Relaxed structures: In0.125Ga0.875As0.3125Sb0.6875/Al0.75Ga0.25As0.25Sb0.75 on GaSb(001)

Each layer is strained to the substrate's lattice, and an alloy is one quasirandom cell.

A superlattice of the two layers (Al16As14Ga29In3Sb34), relaxed in r2SCAN:
96
Lattice="8.6394 0 0 0 8.6394 0 0 0 35.6501" pbc="T T T"
Ga 8.567 4.32 0.777
In 4.407 4.351 0.762
Ga 8.621 0.002 0.886
Ga 4.331 8.626 0.867
As 2.147 8.627 2.214
As 6.486 8.629 2.239
Sb 2.073 4.325 2.28
As 6.584 4.342 2.268
Ga 2.146 2.042 3.621
Ga 6.503 2.152 3.554
Ga 6.566 6.499 3.642
Ga 2.064 6.587 3.668
Sb 4.333 2.147 5.094
Sb 8.63 2.137 5.114
As 0.005 6.51 5.069
Sb 4.302 6.495 5.11
Ga 0.012 4.439 6.507
Ga 0 8.525 6.519
Ga 4.31 0.008 6.644
Ga 4.284 4.315 6.621
Sb 6.522 8.564 8.047
Sb 2.102 0.004 8.134
Sb 6.501 4.402 8.062
Sb 2.112 4.315 8.156
Ga 6.499 6.509 9.631
Ga 2.015 2.146 9.741
In 6.604 2.139 9.707
Ga 2.135 6.491 9.663
Sb 4.336 6.57 11.123
Sb 4.239 2.063 11.207
Sb 8.618 6.478 11.196
As 0.065 2.146 11.298
Ga 0.01 0.061 12.697
Ga 8.578 4.241 12.662
In 4.436 4.348 12.767
Ga 4.312 8.605 12.798
As 6.525 0.003 14.08
As 2.119 8.616 14.11
Sb 2.056 4.333 14.203
As 6.636 4.311 14.216
Ga 2.133 2.034 15.512
Ga 6.525 2.106 15.473
Ga 6.624 6.532 15.521
Ga 2.023 6.594 15.59
Sb 4.329 6.523 16.942
Sb 0.005 2.106 17.047
Sb 4.328 2.111 16.966
As 8.637 6.536 17.044
Al 4.338 4.324 18.429
Ga 8.637 4.414 18.402
Al 0.085 8.533 18.542
Ga 4.259 8.629 18.538
Sb 2.158 4.338 19.931
As 2.174 8.619 19.943
Sb 6.494 4.334 19.991
Sb 6.475 8.616 19.994
Ga 2.154 2.067 21.36
Al 2.184 6.586 21.394
Ga 6.485 2.134 21.494
Al 6.46 6.496 21.558
Sb 0.042 2.12 22.959
Sb 4.278 2.126 22.983
Sb 0.052 6.52 22.98
Sb 4.269 6.512 23.054
Al 0.026 4.316 24.449
Al 4.296 4.303 24.529
Al 0.111 0.004 24.567
Al 4.2 0.015 24.638
As 2.114 0.005 26.047
Sb 6.515 0.007 26.027
Sb 2.124 4.312 26.044
Sb 6.518 4.314 26.036
Al 2.049 2.06 27.475
Al 2.051 6.578 27.471
Al 6.605 2.14 27.591
Al 6.603 6.501 27.584
Sb 4.284 2.118 28.949
As 0.05 2.135 28.956
As 0.05 6.507 28.959
Sb 4.284 6.517 28.953
Al 0.105 0.01 30.325
Ga 0.049 4.313 30.298
Al 4.291 4.313 30.428
Ga 4.207 0.003 30.523
Sb 6.527 0.007 31.816
As 2.092 0.011 31.868
Sb 2.125 4.314 31.939
Sb 6.525 4.31 31.869
Al 2.101 6.621 33.33
Ga 2.112 2.038 33.358
Ga 6.512 2.116 33.373
Al 6.524 6.521 33.371
Sb 4.321 2.047 34.85
Sb 4.311 6.615 34.812
Sb 8.622 2.123 34.951
Sb 8.634 6.52 34.96
